Relaxed point defects in Hf (P63/mmc)

Each is one defect in a periodic cell, named by the atoms that it adds and removes. Nearby atoms may have rearranged, and its site needn't be the most stable one. Unless it was free, the lattice is the bulk crystal's, which may come from another functional.

Mn in place of one Hf atom (Hf47Mn, net moment 4 μB), relaxed in PBEsol:
48
Lattice="0 0 9.9958 9.4779 5.4721 0 -9.4779 5.4721 0" pbc="T T T"
Mn 0 1.824 1.249
Hf -3.12 1.853 1.249
Hf 3.12 1.853 1.249
Hf -1.585 4.512 1.249
Hf 1.585 4.512 1.249
Hf -4.752 4.568 1.249
Hf 4.752 4.568 1.249
Hf -3.159 7.296 1.249
Hf 0 7.281 1.249
Hf 3.159 7.296 1.249
Hf -1.535 10.052 1.249
Hf 1.535 10.052 1.249
Hf -1.546 0.931 3.718
Hf 1.546 0.931 3.718
Hf 0 3.609 3.718
Hf -4.757 6.396 3.743
Hf -1.581 6.362 3.743
Hf 1.581 6.362 3.743
Hf 4.757 6.396 3.743
Hf -3.14 9.13 3.743
Hf 3.14 9.13 3.743
Hf -3.174 3.657 3.757
Hf 3.174 3.657 3.757
Hf 0 9.103 3.757
Hf -3.14 1.815 6.247
Hf 0 1.824 6.247
Hf 3.14 1.815 6.247
Hf -1.562 4.548 6.247
Hf 1.562 4.548 6.247
Hf -7.9 4.581 6.247
Hf -4.742 4.562 6.247
Hf 4.742 4.562 6.247
Hf 7.9 4.581 6.247
Hf -3.159 7.296 6.247
Hf 0 7.293 6.247
Hf 3.159 7.296 6.247
Hf -3.174 3.657 8.737
Hf 3.174 3.657 8.737
Hf 0 9.103 8.737
Hf -1.546 0.931 8.777
Hf 1.546 0.931 8.777
Hf 0 3.609 8.777
Hf -4.757 6.396 8.751
Hf -1.581 6.362 8.751
Hf 1.581 6.362 8.751
Hf 4.757 6.396 8.751
Hf -3.14 9.13 8.751
Hf 3.14 9.13 8.751
